Relaxed structures from a DFT study of N on O's site at the threading screw (c-type) dislocation in ZnO (P63mc)

They can include metastable forms and reference structures, such as a clean host or a free molecule. Learned potentials proposed many of the starting structures, and made any amorphous part.

The defect in the dipole's cell (NO335Zn336, charge -1), relaxed in r2SCAN:
672
Lattice="17.7143 -19.567 2.6031 20.9673 19.567 -2.603 0 0 10.4225" pbc="T T T"
O 27.648 12.128 -1.474
O 18.052 12.093 -1.404
O 16.465 14.855 -1.417
O 21.235 12.122 -1.263
O 24.445 12.131 -1.286
O 19.62 14.953 -1.172
Zn 14.752 10.24 -1.069
O 22.835 14.952 -1.099
Zn 16.396 7.476 -0.85
Zn 27.699 10.241 -0.897
Zn 16.377 12.979 -0.873
Zn 26.095 7.427 -0.764
Zn 18.006 10.23 -0.792
O 21.215 17.765 -0.843
Zn 19.619 7.43 -0.661
Zn 21.23 10.241 -0.671
Zn 24.466 10.244 -0.704
Zn 26.085 13.045 -0.691
Zn 19.603 13.053 -0.653
Zn 18.002 4.648 -0.57
Zn 22.863 7.433 -0.632
Zn 22.841 13.046 -0.59
Zn 17.959 15.85 -0.579
Zn 21.253 4.643 -0.47
Zn 24.517 4.623 -0.524
Zn 21.209 15.841 -0.409
Zn 19.651 1.874 -0.225
Zn 22.917 1.861 -0.22
O 5.102 4.651 -0.098
Zn 24.474 -0.887 0.129
Zn 1.82 0.91 0.094
Zn 5.082 0.899 0.105
Zn 37.2 0.907 0.112
O 8.288 4.772 0.1
Zn 14.612 -0.887 0.203
Zn 27.684 -0.819 0.227
Zn 8.293 0.854 0.207
Zn 33.734 0.915 0.195
N 31.821 1.681 0.173
O 9.757 2.124 0.189
O 33.928 4.6 0.238
O 9.984 7.455 0.428
Zn 16.356 -3.662 0.535
Zn 26.079 -3.64 0.542
Zn 6.705 3.67 0.514
O 11.458 -4.637 0.637
O 11.639 4.64 0.618
O 11.593 10.259 0.565
O 30.977 -4.652 0.656
Zn 30.915 -1.472 0.724
O 30.727 4.692 0.695
Zn 11.532 1.546 0.77
O 13.209 7.461 0.793
Zn 27.618 -6.545 0.938
Zn 13.138 -3.586 0.877
Zn 32.331 3.502 0.906
Zn 9.816 3.923 0.939
Zn 8.27 6.581 0.867
O 29.224 7.473 0.934
O 14.807 10.271 0.912
Zn 29.18 -3.862 0.987
O 8.278 -4.607 1.108
O 32.819 -2.012 1.077
O 13.442 1.99 1.1
O 14.833 4.691 1.149
O 16.426 7.464 1.129
O 27.624 10.26 1.081
O 16.402 13.098 1.1
O 9.954 -1.708 1.217
O 27.576 4.655 1.164
Zn 11.532 6.524 1.227
O 26.012 7.458 1.211
O 18.021 10.273 1.185
Zn 11.567 -6.494 1.261
Zn 30.867 -6.512 1.302
O 19.615 7.431 1.318
O 22.825 7.441 1.348
O 21.22 10.267 1.308
O 24.422 10.28 1.274
O 19.614 13.101 1.326
O 26.032 13.099 1.29
Zn 9.95 -9.322 1.4
O 5.094 -4.611 1.416
O 29.159 1.796 1.42
O 17.998 4.604 1.41
Zn 30.9 6.504 1.373
Zn 13.135 9.34 1.385
O 22.82 13.091 1.388
O 17.995 15.926 1.401
Zn 9.973 -3.687 1.526
O 21.22 4.61 1.511
O 24.437 4.614 1.458
Zn 14.729 12.145 1.535
Zn 8.348 -6.509 1.631
O 6.702 -1.806 1.594
O 26.046 1.797 1.623
Zn 29.263 3.746 1.625
Zn 29.297 9.326 1.557
O 21.208 15.897 1.569
Zn 32.485 -3.818 1.676
O 3.484 -1.805 1.747
O 35.706 -1.772 1.685
O 16.362 1.766 1.676
Zn 13.146 3.826 1.668
Zn 27.679 6.526 1.725
Zn 14.753 6.585 1.662
Zn 16.363 9.348 1.704
O 19.603 1.799 1.758
O 22.845 1.798 1.763
Zn 26.058 9.319 1.818
Zn 17.969 12.14 1.825
Zn 27.66 12.091 1.766
Zn 16.31 14.966 1.764
Zn 30.84 0.889 1.918
Zn 17.975 6.515 1.91
Zn 19.596 9.317 1.894
Zn 22.833 9.319 1.937
Zn 24.444 12.128 1.945
Zn 6.751 -3.738 2.018
Zn 16.34 3.721 2.006
Zn 21.221 6.516 2.018
Zn 24.459 6.513 1.966
Zn 21.202 12.125 1.967
O 17.936 -0.996 2.098
O 21.211 -0.987 2.085
O 24.474 -0.993 2.117
O 1.848 0.988 2.079
O 5.114 0.989 2.094
O 37.263 1.003 2.097
Zn 26.094 3.716 2.066
Zn 19.556 14.935 2.063
Zn 22.815 14.917 2.131
Zn 3.494 -3.731 2.179
O 14.573 -1.049 2.238
O 27.69 -1.037 2.217
O 8.341 1.017 2.208
O 33.932 1.069 2.218
Zn 19.595 3.727 2.188
Zn 22.847 3.721 2.2
Zn 8.253 -0.922 2.291
Zn 33.982 -0.939 2.277
Zn 11.057 -0.639 2.279
Zn 27.643 0.909 2.318
Zn 14.643 0.958 2.299
O 19.548 -14.924 2.447
O 19.582 -3.758 2.377
O 22.837 -3.758 2.392
Zn 21.169 17.699 2.379
O 16.255 -14.942 2.539
O 16.329 -3.755 2.515
O 26.088 -3.758 2.531
Zn 5.107 -0.953 2.45
Zn 1.864 -0.943 2.489
Zn 37.3 -0.936 2.472
Zn 17.976 0.945 2.466
Zn 21.231 0.945 2.496
Zn 24.483 0.952 2.482
O 6.737 3.759 2.505
O 17.931 -12.147 2.642
O 21.188 -12.126 2.612
O 17.962 -6.536 2.623
O 21.202 -6.534 2.564
O 30.926 -1.003 2.637
O 24.412 -12.08 2.733
O 19.573 -9.335 2.65
O 22.811 -9.311 2.681
O 24.455 -6.536 2.658
O 11.537 1.125 2.715
O 14.677 -12.144 2.832
O 16.335 -9.353 2.77
O 14.727 -6.571 2.832
Zn 19.583 -1.833 2.809
Zn 22.842 -1.83 2.823
Zn 3.473 1.829 2.811
O 8.34 6.567 2.844
O 26.07 -9.328 2.867
O 27.687 -6.537 2.916
O 13.084 -3.793 2.866
O 29.301 -3.774 2.938
Zn 16.306 -1.808 2.867
Zn 6.699 1.828 2.926
Zn 35.638 1.809 2.887
O 9.941 3.851 2.892
O 32.417 3.867 2.889
Zn 17.919 -15.889 3.014
Zn 21.175 -15.886 3.001
O 13.098 -9.317 3.034
Zn 26.074 -1.821 2.955
O 9.986 9.314 3.022
O 11.455 -12.108 3.141
Zn 17.981 -4.628 3.132
Zn 21.21 -4.627 3.071
Zn 24.442 -4.623 3.149
Zn 5.082 4.634 3.122
Zn 14.651 -15.931 3.182
Zn 19.57 -13.093 3.191
Zn 22.794 -13.082 3.24
Zn 19.594 -7.451 3.238
O 11.493 -6.5 3.242
Zn 29.246 -1.787 3.223
Zn 9.808 1.921 3.236
O 11.595 6.491 3.211
Zn 16.331 -13.113 3.294
Zn 17.978 -10.291 3.312
Zn 21.194 -10.266 3.274
Zn 22.812 -7.428 3.263
O 30.925 -6.488 3.286
Zn 14.781 -4.674 3.333
Zn 24.399 -10.226 3.393
O 9.881 -9.3 3.378
Zn 16.39 -7.475 3.362
Zn 26.024 -7.441 3.443
Zn 27.617 -4.629 3.44
Zn 13.2 -1.931 3.426
Zn 32.609 1.998 3.42
Zn 8.242 4.683 3.405
Zn 34.11 4.677 3.405
O 30.844 6.537 3.351
O 13.203 9.285 3.365
Zn 13.098 -13.13 3.544
Zn 14.751 -10.289 3.498
O 9.767 -3.829 3.497
O 29.242 9.331 3.537
O 14.817 12.098 3.511
Zn 27.639 -10.236 3.647
O 8.249 -6.538 3.611
O 32.486 -3.585 3.643
O 13.14 3.586 3.638
O 29.127 3.897 3.59
O 14.787 6.454 3.637
Zn 9.92 7.448 3.645
Zn 13.167 -7.453 3.662
Zn 29.249 -7.421 3.743
O 27.598 6.564 3.706
O 16.41 9.278 3.681
O 27.627 12.121 3.745
O 16.463 14.909 3.734
Zn 11.547 -10.267 3.811
Zn 11.547 -4.617 3.834
O 30.752 1.389 3.845
O 26.017 9.333 3.797
Zn 11.538 10.262 3.799
O 18.033 12.097 3.801
Zn 30.809 -4.61 3.898
Zn 11.471 4.638 3.871
Zn 30.912 4.633 3.927
O 18.003 6.458 3.889
O 24.424 6.474 3.948
O 19.624 9.281 3.872
O 22.828 9.301 3.918
O 21.228 12.122 3.948
O 24.434 12.149 3.924
Zn 9.95 -7.45 4.029
O 6.674 -3.643 4.008
O 11.349 -1.375 3.988
O 16.376 3.644 3.985
O 21.22 6.474 3.996
Zn 13.12 7.439 4.04
O 19.618 14.943 4.046
O 26.036 3.641 4.058
Zn 29.296 7.452 4.146
Zn 14.749 10.241 4.143
O 22.835 14.96 4.112
O 3.457 -3.669 4.159
O 19.6 3.671 4.167
O 22.82 3.667 4.181
Zn 32.122 -1.691 4.284
O 8.173 -0.791 4.272
O 33.972 -0.811 4.278
O 14.625 0.841 4.3
O 27.541 0.765 4.296
Zn 28.968 2.092 4.263
Zn 14.693 4.608 4.342
Zn 27.681 10.237 4.324
Zn 16.367 13.035 4.303
Zn 8.27 -4.755 4.388
Zn 9.556 -2.135 4.369
O 5.048 -0.874 4.43
O 37.274 -0.879 4.449
O 17.951 0.889 4.444
Zn 12.788 1.727 4.353
Zn 16.352 7.428 4.357
Zn 17.981 10.229 4.408
O 21.208 17.766 4.362
O 1.835 -0.886 4.469
O 21.206 0.89 4.476
O 24.432 0.879 4.463
Zn 27.621 4.758 4.475
Zn 19.591 7.43 4.545
Zn 26.04 7.481 4.457
Zn 21.212 10.242 4.539
Zn 24.441 10.267 4.509
Zn 26.075 13.061 4.522
Zn 5.092 -4.648 4.642
Zn 17.95 4.634 4.643
Zn 22.833 7.443 4.582
Zn 19.591 13.041 4.556
Zn 22.828 13.055 4.622
Zn 17.956 15.826 4.646
Zn 21.214 4.647 4.741
Zn 24.459 4.639 4.682
O 19.612 -1.874 4.792
O 22.879 -1.877 4.806
Zn 35.57 -1.842 4.813
O 3.505 1.877 4.794
Zn 16.258 1.854 4.807
Zn 21.206 15.842 4.798
Zn 6.664 -1.867 4.914
O 16.362 -1.873 4.856
O 26.181 -1.872 4.94
O 6.801 1.865 4.911
O 35.692 1.881 4.876
O 17.941 -15.805 4.994
O 21.197 -15.812 4.982
Zn 3.45 -1.875 4.984
Zn 19.577 1.87 4.979
Zn 22.835 1.87 5.003
Zn 26.075 1.857 4.967
O 17.976 -4.648 5.113
O 21.234 -4.648 5.052
O 24.504 -4.647 5.135
O 5.137 4.644 5.106
O 14.686 -15.802 5.159
O 19.587 -13.036 5.17
O 22.827 -13.027 5.222
O 19.602 -7.444 5.218
O 22.851 -7.43 5.244
O 29.555 -1.844 5.192
O 10.125 1.885 5.166
O 16.337 -13.035 5.273
O 17.983 -10.259 5.29
O 21.216 -10.236 5.254
O 16.385 -7.483 5.341
O 14.796 -4.764 5.314
Zn 17.997 -0.89 5.319
Zn 21.247 -0.902 5.313
Zn 24.516 -0.894 5.34
Zn 1.868 0.904 5.311
Zn 5.13 0.897 5.324
Zn 37.31 0.891 5.341
Zn 17.93 -17.733 5.418
O 24.453 -10.221 5.371
O 26.1 -7.444 5.421
O 27.769 -4.643 5.414
O 13.329 -2.115 5.403
Zn 27.864 -0.875 5.434
Zn 14.791 -0.843 5.418
Zn 34.113 0.846 5.443
Zn 8.475 0.891 5.412
O 32.711 2.165 5.36
O 8.396 4.652 5.375
O 34.114 4.775 5.391
O 13.106 -12.984 5.517
O 14.731 -10.227 5.477
O 13.104 -7.444 5.646
Zn 19.615 -3.676 5.61
Zn 22.858 -3.678 5.621
O 9.998 7.442 5.626
Zn 19.569 -14.942 5.676
O 29.337 -7.464 5.723
Zn 16.377 -3.662 5.726
Zn 6.729 3.666 5.744
Zn 16.337 -14.948 5.772
Zn 21.192 -12.118 5.843
O 11.494 -10.237 5.792
Zn 18 -6.481 5.848
Zn 21.218 -6.477 5.798
O 11.448 -4.63 5.833
Zn 26.096 -3.659 5.778
Zn 30.922 1.479 5.83
O 11.629 4.638 5.844
O 11.595 10.242 5.779
Zn 17.979 -12.141 5.874
Zn 19.597 -9.302 5.881
Zn 22.809 -9.282 5.918
Zn 24.451 -6.469 5.894
O 30.977 -4.669 5.87
O 30.83 4.671 5.925
Zn 14.772 -12.115 6.05
Zn 24.391 -12.091 5.977
Zn 16.399 -9.335 6.002
O 9.878 -7.445 6.012
Zn 11.555 -1.536 5.984
O 13.199 7.435 6.017
Zn 26.04 -9.294 6.096
Zn 14.818 -6.573 6.081
Zn 27.676 -6.472 6.13
Zn 29.326 -3.561 6.098
Zn 9.948 3.589 6.085
Zn 8.324 6.497 6.063
O 29.232 7.491 6.129
O 14.809 10.239 6.122
Zn 13.271 -3.914 6.153
O 29.002 2.028 6.232
Zn 13.166 -9.32 6.262
O 9.646 -1.98 6.313
Zn 32.613 3.867 6.267
O 14.813 4.606 6.316
O 16.412 7.427 6.334
O 27.643 10.298 6.303
O 16.459 12.99 6.282
Zn 11.558 -12.12 6.382
Zn 11.556 -6.514 6.444
O 8.255 -4.68 6.364
O 32.544 -1.805 6.364
O 13.137 1.712 6.426
O 27.615 4.713 6.444
O 26.019 7.482 6.434
O 18.035 10.22 6.386
Zn 30.856 -6.497 6.545
Zn 11.519 6.495 6.465
Zn 30.906 6.533 6.544
O 19.626 7.415 6.526
O 21.232 10.259 6.52
O 24.43 10.289 6.488
O 19.635 13.082 6.538
O 26.052 13.115 6.501
Zn 9.951 -9.323 6.608
O 5.09 -4.595 6.622
O 18.003 4.605 6.627
O 22.838 7.436 6.562
Zn 13.136 9.316 6.594
O 22.837 13.094 6.601
O 18.034 15.915 6.636
Zn 32.479 -3.737 6.741
Zn 13.117 3.691 6.734
O 21.237 4.604 6.723
O 24.461 4.604 6.663
Zn 14.75 12.116 6.725
O 35.714 -1.817 6.811
O 16.393 1.808 6.806
Zn 14.741 6.507 6.835
Zn 29.309 9.343 6.768
O 21.242 15.901 6.777
Zn 8.335 -6.574 6.88
Zn 9.943 -3.816 6.883
O 6.726 -1.757 6.888
O 26.142 1.758 6.939
Zn 29.314 3.796 6.909
Zn 16.364 9.313 6.905
O 3.483 -1.794 6.966
O 19.619 1.803 6.963
O 22.873 1.795 6.985
Zn 27.691 6.587 6.975
Zn 26.073 9.35 7.037
Zn 18.018 12.071 7.04
Zn 16.45 14.791 7.033
Zn 17.978 6.516 7.12
Zn 19.617 9.296 7.107
Zn 22.848 9.316 7.149
Zn 6.748 -3.713 7.219
Zn 16.343 3.74 7.227
Zn 21.233 6.508 7.23
Zn 24.473 6.506 7.177
Zn 21.228 12.116 7.18
Zn 24.467 12.14 7.157
O 17.975 -0.984 7.308
O 21.243 -0.984 7.296
O 24.517 -0.997 7.323
Zn 31.317 -0.792 7.339
O 1.856 0.991 7.295
O 5.141 1.003 7.309
O 37.258 0.992 7.33
Zn 26.127 3.705 7.269
Zn 19.611 14.916 7.271
Zn 22.849 14.921 7.343
O 17.958 -17.686 7.402
Zn 3.492 -3.723 7.397
O 14.747 -1.011 7.421
O 34.004 1.001 7.44
O 8.51 1.057 7.448
Zn 19.606 3.729 7.393
Zn 22.869 3.721 7.419
Zn 8.445 -0.95 7.512
O 27.884 -1.031 7.46
Zn 34.137 -0.934 7.494
Zn 12.035 0.646 7.491
Zn 14.842 0.927 7.505
O 19.604 -3.751 7.591
O 22.858 -3.757 7.601
Zn 27.956 1.002 7.553
Zn 21.232 17.701 7.597
O 19.583 -14.918 7.658
O 16.35 -3.751 7.717
Zn 37.287 -0.952 7.673
Zn 1.856 -0.942 7.702
Zn 5.111 -0.938 7.676
Zn 21.248 0.949 7.707
Zn 24.525 0.947 7.696
Zn 17.992 0.957 7.663
O 30.893 0.976 7.683
O 6.75 3.759 7.724
O 16.323 -14.915 7.753
O 21.213 -12.128 7.824
O 17.978 -6.532 7.83
O 21.217 -6.534 7.777
O 26.114 -3.748 7.756
O 17.963 -12.133 7.854
O 19.591 -9.331 7.862
O 22.832 -9.323 7.896
O 24.465 -6.53 7.873
O 11.552 -1.116 7.929
O 14.743 -12.074 8.031
O 24.455 -12.124 7.954
O 16.363 -9.327 7.981
Zn 19.617 -1.825 8.025
Zn 22.88 -1.828 8.03
Zn 3.489 1.834 8.019
O 8.353 6.571 8.039
O 26.075 -9.341 8.074
O 14.75 -6.556 8.059
O 27.698 -6.568 8.106
O 13.147 -3.842 8.106
O 29.351 -3.804 8.087
Zn 16.389 -1.821 8.139
Zn 26.163 -1.788 8.092
Zn 6.775 1.812 8.077
O 10 3.798 8.075
Zn 17.961 -15.888 8.23
Zn 21.204 -15.886 8.212
O 13.11 -9.298 8.244
Zn 35.628 1.798 8.165
O 32.451 3.722 8.219
O 9.979 9.311 8.235
Zn 18.005 -4.627 8.334
Zn 21.231 -4.626 8.282
Zn 5.094 4.623 8.344
Zn 14.721 -15.913 8.371
Zn 19.591 -13.09 8.406
O 11.487 -12.08 8.366
Zn 19.609 -7.448 8.45
O 11.493 -6.48 8.428
Zn 24.465 -4.613 8.371
Zn 13.28 -1.913 8.449
O 11.593 6.502 8.447
Zn 16.36 -13.092 8.505
Zn 22.814 -13.092 8.457
Zn 17.995 -10.282 8.528
Zn 21.208 -10.268 8.487
Zn 22.826 -7.435 8.474
O 30.926 -6.517 8.524
Zn 8.301 4.673 8.542
O 30.842 6.495 8.527
Zn 24.419 -10.26 8.599
O 9.886 -9.27 8.59
Zn 16.415 -7.461 8.591
Zn 26.033 -7.451 8.642
Zn 14.846 -4.673 8.619
Zn 27.662 -4.657 8.588
Zn 29.239 -1.924 8.638
Zn 32.415 1.764 8.568
Zn 9.885 1.935 8.635
O 13.203 9.3 8.575
Zn 14.778 -10.237 8.719
O 32.673 -3.887 8.716
O 13.321 3.834 8.705
Zn 34.13 4.616 8.691
O 29.251 9.304 8.747
O 14.827 12.094 8.709
Zn 13.182 -13.006 8.781
O 14.839 6.542 8.817
Zn 27.64 -10.256 8.855
Zn 13.17 -7.433 8.864
O 8.301 -6.444 8.855
O 9.948 -3.576 8.853
O 29.288 3.557 8.886
O 27.661 6.465 8.948
Zn 9.916 7.447 8.866
O 16.429 9.311 8.886
Zn 11.553 -10.233 9.026
Zn 29.248 -7.439 8.964
Zn 11.54 4.618 9.041
O 26.045 9.298 9.013
Zn 11.533 10.254 9.007
Zn 11.618 -4.628 9.086
Zn 30.877 -4.607 9.079
O 31.112 -1.438 9.126
Zn 30.934 4.623 9.146
O 18.025 6.47 9.102
O 19.641 9.28 9.087
O 22.842 9.294 9.128
O 6.714 -3.635 9.198
O 11.738 1.386 9.198
O 16.417 3.647 9.218
O 26.078 3.634 9.247
O 21.243 6.47 9.209
O 24.451 6.46 9.156
Zn 13.137 7.449 9.232
Zn 9.969 -7.425 9.262
O 3.492 -3.665 9.375
O 19.637 3.67 9.374
O 22.861 3.666 9.396
Zn 29.325 7.431 9.383
O 8.466 -0.831 9.513
O 34.237 -0.793 9.476
O 14.918 0.797 9.486
Zn 6.737 -7.42 9.575
Zn 8.397 -4.599 9.557
Zn 32.885 -2.167 9.55
Zn 10.303 -1.718 9.568
O 18.047 0.879 9.644
O 27.924 0.862 9.551
Zn 13.535 2.141 9.579
Zn 27.766 4.592 9.615
Zn 14.821 4.759 9.595
O 1.889 -0.883 9.68
O 5.141 -0.88 9.654
O 37.356 -0.868 9.652
O 21.27 0.891 9.687
O 24.536 0.885 9.672
Zn 29.769 1.788 9.839
Zn 5.143 -4.628 9.855
O 19.583 -1.874 10.007
O 22.852 -1.876 10.013
Zn 6.833 -1.845 10.019
O 3.463 1.878 10.001
O 16.286 -1.861 10.124
O 26.107 -1.864 10.081
Zn 35.73 -1.858 10.133
Zn 26.257 1.833 10.053
O 6.721 1.881 10.066
Zn 16.43 1.871 10.125
O 17.944 -15.812 10.212
O 21.204 -15.807 10.193
Zn 3.517 -1.864 10.186
O 35.496 1.843 10.153
O 17.945 -4.645 10.318
O 21.214 -4.648 10.263
O 14.685 -15.828 10.365
O 19.579 -13.033 10.385
O 22.822 -13.037 10.436
O 19.581 -7.441 10.43
O 24.479 -4.645 10.351
O 12.96 -1.881 10.38
O 16.327 -13.04 10.488
O 17.961 -10.247 10.507
O 21.204 -10.238 10.466
O 22.833 -7.433 10.453
Zn 17.958 -0.893 10.536
Zn 21.223 -0.901 10.523
Zn 17.93 -17.741 10.638
O 24.436 -10.237 10.576
O 26.058 -7.483 10.622
O 16.34 -7.448 10.568
O 27.661 -4.754 10.571
O 14.688 -4.65 10.589
O 29.136 -2.1 10.605
O 14.717 -10.241 10.698
O 13.1 -13.046 10.76
O 13.086 -7.444 10.844
Zn 19.593 -3.679 10.819
Zn 22.837 -3.676 10.833
Zn 19.572 -14.942 10.888
O 29.319 -7.464 10.947
Zn 16.332 -14.956 10.975
O 11.491 -10.25 11.004
Zn 21.204 -6.478 11.008
Zn 17.968 -12.136 11.084
Zn 21.19 -12.121 11.054
Zn 19.587 -9.301 11.093
Zn 22.802 -9.286 11.124
Zn 17.982 -6.477 11.067
Zn 24.435 -6.471 11.098
Zn 24.396 -12.11 11.176
Zn 16.375 -9.313 11.216
O 9.889 -7.44 11.238
Zn 14.761 -12.128 11.277
Zn 26.02 -9.324 11.309
Zn 14.76 -6.495 11.279
Zn 13.157 -9.311 11.477
Zn 11.547 -12.136 11.586
O 17.89 -17.693 12.62
